Relaxed structures: I4/mmm SrO2(001) on P-3m1 La2O2S(0001)

8 cells of SrO2(001) on 7 of La2O2S(0001), with [010] along [1-100]; the film is strained by +0.1% and −0.9% in the plane and +0.5% along its normal. The learned potential PET-MAD placed the film on the substrate, for up to three pairs of terminations. DFT then relaxed up to 6 Å on each side of the interface, with the rest of the substrate held and the rest of the film rigid, and the same atoms of each slab alone.

The interface (42 La, 138 O, 21 S and 48 Sr atoms), relaxed in r2SCAN+rVV10:
249
Lattice="0 7.0017 0 -14.1485 -3.5008 0 0 0 53.76" pbc="T T F"
O -10.111 -1.17 7.297
O -6.069 -1.17 7.297
O -12.133 2.33 7.297
O -8.09 2.33 7.297
O -4.048 2.33 7.297
O -0.005 2.33 7.297
O -2.026 5.831 7.297
La -12.133 -2.337 7.865
La -10.112 1.164 7.865
La -6.07 1.164 7.865
La -2.027 1.164 7.865
La -8.091 4.665 7.865
La -4.049 4.665 7.865
La -0.006 4.665 7.865
S -12.132 0.001 9.832
S -8.09 0.001 9.832
S -4.047 0.001 9.832
S -0.005 0.001 9.832
S -10.111 3.501 9.832
S -6.069 3.501 9.832
S -2.026 3.501 9.832
La -10.113 -1.17 11.79
La -6.071 -1.17 11.79
La -12.134 2.331 11.79
La -8.092 2.331 11.79
La -4.049 2.331 11.79
La -0.007 2.331 11.79
La -2.028 5.832 11.79
O -12.127 -2.334 12.422
O -10.106 1.167 12.422
O -6.064 1.167 12.422
O -2.021 1.167 12.422
O -8.085 4.668 12.422
O -4.042 4.668 12.422
O 0 4.668 12.422
O -10.106 -1.167 14.202
O -6.064 -1.167 14.202
O -12.127 2.334 14.202
O -8.085 2.334 14.202
O -4.042 2.334 14.202
O 0 2.334 14.202
O -2.021 5.835 14.202
La -12.127 -2.334 14.836
La -10.106 1.167 14.836
La -6.064 1.167 14.836
La -2.021 1.167 14.836
La -8.085 4.668 14.836
La -4.042 4.668 14.836
La 0 4.668 14.836
S -12.127 0 16.777
S -8.085 0 16.777
S -4.042 0 16.777
S 0 0 16.777
S -10.106 3.501 16.777
S -6.064 3.501 16.777
S -2.021 3.501 16.777
La -10.106 -1.167 18.719
La -6.064 -1.167 18.719
La -12.127 2.334 18.719
La -8.085 2.334 18.719
La -4.042 2.334 18.719
La 0 2.334 18.719
La -2.021 5.835 18.719
O -12.127 -2.334 19.353
O -10.106 1.167 19.353
O -6.064 1.167 19.353
O -2.021 1.167 19.353
O -8.085 4.668 19.353
O -4.042 4.668 19.353
O 0 4.668 19.353
O -10.106 -1.167 21.133
O -6.064 -1.167 21.133
O -12.127 2.334 21.133
O -8.085 2.334 21.133
O -4.042 2.334 21.133
O 0 2.334 21.133
O -2.021 5.835 21.133
La -12.13 -2.332 21.77
La -10.107 1.169 21.768
La -6.065 1.168 21.77
La -2.025 1.167 21.771
La -8.083 4.67 21.77
La -4.041 4.668 21.771
La -0.001 4.669 21.769
S -12.124 0.015 23.712
S -8.092 0.012 23.713
S -4.057 -0.007 23.715
S -0.012 0 23.714
S -10.105 3.502 23.712
S -6.052 3.5 23.713
S -2.008 3.496 23.716
La -10.104 -1.137 25.627
La -0.02 2.365 25.648
La -6.037 -1.138 25.655
La -12.109 2.359 25.68
La -8.115 2.359 25.679
La -4.091 2.358 25.669
La -1.976 5.86 25.672
O -12.189 -2.307 26.106
O -7.985 4.685 26.13
O -2.229 1.137 26.246
O -14.015 1.109 26.309
O -10.126 1.108 26.314
O -6.227 1.112 26.304
O -3.83 4.628 26.273
O -4.861 2.692 28.243
O -1.323 6.211 28.244
O -11.93 -0.875 28.298
O -8.414 -0.87 28.294
O -4.896 -0.842 28.255
O -1.294 2.652 28.265
O -11.938 2.766 28.252
O -8.401 2.758 28.251
Sr -13.73 0.955 28.918
Sr -10.166 0.955 28.911
Sr -6.6 0.955 28.92
Sr -3.158 4.454 28.95
Sr -3.027 0.953 28.985
Sr -6.688 4.455 29.126
Sr -13.66 -2.547 29.155
Sr -10.176 4.456 29.194
O -4.935 -0.76 29.75
O -11.944 2.642 29.739
O -8.386 2.647 29.739
O -4.803 2.699 29.735
O -1.375 6.182 29.735
O -11.908 -0.727 29.796
O -8.446 -0.731 29.792
O -1.254 2.749 29.76
O -13.697 -2.56 31.614
O -13.716 0.974 31.606
O -10.17 0.981 31.607
O -6.623 0.971 31.605
O -3.081 0.956 31.604
O -10.173 4.436 31.618
O -6.647 4.445 31.612
O -3.113 4.46 31.603
Sr -11.939 -0.772 32.343
Sr -8.401 -0.774 32.342
Sr -4.864 -0.787 32.339
Sr -4.857 2.7 32.35
Sr -1.329 2.718 32.338
Sr -11.941 2.689 32.375
Sr -8.397 2.69 32.372
Sr -1.335 6.198 32.355
O -13.706 -2.543 33.097
O -13.706 0.958 33.097
O -10.169 0.958 33.097
O -6.632 0.958 33.097
O -3.095 0.958 33.097
O -10.169 4.459 33.097
O -6.632 4.459 33.097
O -3.095 4.459 33.097
O -11.938 -0.792 34.934
O -8.4 -0.792 34.934
O -4.863 -0.792 34.934
O -11.938 2.709 34.934
O -8.4 2.709 34.934
O -4.863 2.709 34.934
O -1.326 2.709 34.934
O -1.326 6.209 34.934
Sr -13.706 -2.543 35.684
Sr -13.706 0.958 35.684
Sr -10.169 0.958 35.684
Sr -6.632 0.958 35.684
Sr -3.095 0.958 35.684
Sr -10.169 4.459 35.684
Sr -6.632 4.459 35.684
Sr -3.095 4.459 35.684
O -11.937 -0.792 36.433
O -8.4 -0.792 36.433
O -4.863 -0.792 36.433
O -11.937 2.709 36.433
O -8.4 2.709 36.433
O -4.863 2.709 36.433
O -1.326 2.709 36.433
O -1.326 6.209 36.433
O -13.706 -2.543 38.27
O -13.706 0.958 38.27
O -10.169 0.958 38.27
O -6.632 0.958 38.27
O -3.095 0.958 38.27
O -10.169 4.459 38.27
O -6.632 4.459 38.27
O -3.095 4.459 38.27
Sr -11.938 -0.792 39.02
Sr -8.4 -0.792 39.02
Sr -4.863 -0.792 39.02
Sr -11.938 2.709 39.02
Sr -8.4 2.709 39.02
Sr -4.863 2.709 39.02
Sr -1.326 2.709 39.02
Sr -1.326 6.209 39.02
O -13.706 -2.543 39.77
O -13.706 0.958 39.77
O -10.169 0.958 39.77
O -6.632 0.958 39.77
O -3.095 0.958 39.77
O -10.169 4.459 39.77
O -6.632 4.459 39.77
O -3.095 4.459 39.77
O -11.938 -0.792 41.606
O -8.4 -0.792 41.606
O -4.863 -0.792 41.606
O -11.938 2.709 41.606
O -8.4 2.709 41.606
O -4.863 2.709 41.606
O -1.326 2.709 41.606
O -1.326 6.209 41.606
Sr -13.712 -2.543 42.346
Sr -13.712 0.958 42.346
Sr -10.175 0.958 42.346
Sr -6.638 0.958 42.346
Sr -3.1 0.958 42.346
Sr -10.175 4.459 42.346
Sr -6.638 4.459 42.346
Sr -3.1 4.459 42.346
O -11.946 -0.788 43.098
O -8.409 -0.788 43.098
O -4.872 -0.788 43.098
O -11.946 2.713 43.098
O -8.409 2.713 43.098
O -4.872 2.713 43.098
O -1.335 2.713 43.098
O -1.335 6.213 43.098
O -13.708 -2.549 44.947
O -13.708 0.952 44.947
O -10.171 0.952 44.947
O -6.633 0.952 44.947
O -3.096 0.952 44.947
O -10.171 4.453 44.947
O -6.633 4.453 44.947
O -3.096 4.453 44.947
Sr -11.941 -0.8 45.658
Sr -8.403 -0.8 45.658
Sr -4.866 -0.8 45.658
Sr -11.941 2.701 45.658
Sr -8.403 2.701 45.658
Sr -4.866 2.701 45.658
Sr -1.329 2.701 45.658
Sr -1.329 6.202 45.658
O -13.709 -2.55 46.456
O -13.709 0.951 46.456
O -10.172 0.951 46.456
O -6.635 0.951 46.456
O -3.098 0.951 46.456
O -10.172 4.451 46.456
O -6.635 4.451 46.456
O -3.098 4.451 46.456

The strained slab of I4/mmm SrO2(001) alone (96 O and 48 Sr atoms), relaxed in r2SCAN+rVV10:
144
Lattice="0 7.0017 0 -14.1485 -3.5008 0 0 0 32" pbc="T T F"
O -11.94 -0.788 6.915
O -8.403 -0.788 6.915
O -4.866 -0.788 6.915
O -11.94 2.713 6.916
O -8.403 2.713 6.916
O -4.866 2.713 6.915
O -1.329 2.713 6.915
O -1.329 6.214 6.915
Sr -13.708 -2.538 7.715
Sr -13.708 0.962 7.715
Sr -10.171 0.962 7.715
Sr -6.634 0.962 7.715
Sr -3.097 0.962 7.715
Sr -10.171 4.463 7.715
Sr -6.634 4.463 7.715
Sr -3.097 4.463 7.715
O -11.94 -0.788 8.418
O -8.403 -0.788 8.418
O -4.865 -0.788 8.418
O -11.94 2.713 8.418
O -8.403 2.713 8.418
O -4.865 2.713 8.418
O -1.328 2.713 8.418
O -1.329 6.214 8.418
O -13.711 -2.532 10.259
O -13.711 0.969 10.259
O -10.174 0.969 10.259
O -6.636 0.969 10.259
O -3.099 0.969 10.259
O -10.174 4.47 10.259
O -6.636 4.47 10.259
O -3.099 4.47 10.259
Sr -11.94 -0.784 10.997
Sr -8.403 -0.784 10.997
Sr -4.866 -0.784 10.997
Sr -11.94 2.717 10.997
Sr -8.403 2.717 10.997
Sr -4.866 2.717 10.997
Sr -1.329 2.717 10.997
Sr -1.329 6.218 10.997
O -13.707 -2.535 11.746
O -13.707 0.966 11.746
O -10.17 0.966 11.746
O -6.633 0.966 11.746
O -3.095 0.966 11.746
O -10.17 4.467 11.746
O -6.633 4.467 11.746
O -3.095 4.467 11.746
O -11.938 -0.785 13.582
O -8.401 -0.785 13.582
O -4.864 -0.785 13.582
O -11.938 2.716 13.582
O -8.401 2.716 13.582
O -4.864 2.716 13.582
O -1.327 2.716 13.582
O -1.327 6.217 13.582
Sr -13.707 -2.535 14.332
Sr -13.707 0.966 14.332
Sr -10.17 0.966 14.332
Sr -6.633 0.966 14.332
Sr -3.095 0.966 14.332
Sr -10.17 4.467 14.332
Sr -6.633 4.467 14.332
Sr -3.095 4.466 14.332
O -11.938 -0.785 15.082
O -8.401 -0.785 15.082
O -4.864 -0.785 15.082
O -11.938 2.716 15.082
O -8.401 2.716 15.082
O -4.864 2.716 15.082
O -1.327 2.716 15.082
O -1.327 6.217 15.082
O -13.707 -2.535 16.919
O -13.707 0.966 16.919
O -10.17 0.966 16.919
O -6.633 0.966 16.919
O -3.095 0.966 16.919
O -10.17 4.467 16.919
O -6.633 4.467 16.919
O -3.095 4.466 16.919
Sr -11.938 -0.785 17.669
Sr -8.401 -0.785 17.669
Sr -4.864 -0.785 17.669
Sr -11.938 2.716 17.669
Sr -8.401 2.716 17.669
Sr -4.864 2.716 17.669
Sr -1.327 2.716 17.669
Sr -1.327 6.217 17.669
O -13.707 -2.535 18.419
O -13.707 0.966 18.419
O -10.17 0.966 18.419
O -6.633 0.966 18.419
O -3.095 0.966 18.419
O -10.17 4.467 18.419
O -6.633 4.467 18.419
O -3.095 4.467 18.419
O -11.938 -0.785 20.255
O -8.401 -0.785 20.255
O -4.864 -0.785 20.255
O -11.938 2.716 20.255
O -8.401 2.716 20.255
O -4.864 2.716 20.255
O -1.327 2.716 20.255
O -1.327 6.217 20.255
Sr -13.713 -2.535 20.994
Sr -13.713 0.966 20.994
Sr -10.175 0.966 20.994
Sr -6.638 0.966 20.994
Sr -3.101 0.966 20.994
Sr -10.175 4.467 20.994
Sr -6.638 4.467 20.994
Sr -3.101 4.467 20.994
O -11.947 -0.78 21.747
O -8.409 -0.78 21.747
O -4.872 -0.78 21.747
O -11.947 2.72 21.747
O -8.409 2.72 21.747
O -4.872 2.72 21.747
O -1.335 2.72 21.747
O -1.335 6.221 21.747
O -13.709 -2.542 23.596
O -13.709 0.959 23.596
O -10.171 0.959 23.596
O -6.634 0.959 23.596
O -3.097 0.959 23.596
O -10.171 4.46 23.596
O -6.634 4.46 23.596
O -3.097 4.46 23.596
Sr -11.941 -0.792 24.307
Sr -8.404 -0.792 24.307
Sr -4.867 -0.792 24.307
Sr -11.941 2.709 24.307
Sr -8.404 2.709 24.307
Sr -4.867 2.709 24.307
Sr -1.33 2.708 24.307
Sr -1.33 6.209 24.307
O -13.71 -2.543 25.104
O -13.71 0.958 25.104
O -10.173 0.958 25.104
O -6.636 0.958 25.104
O -3.099 0.958 25.104
O -10.173 4.459 25.104
O -6.636 4.459 25.104
O -3.099 4.459 25.104
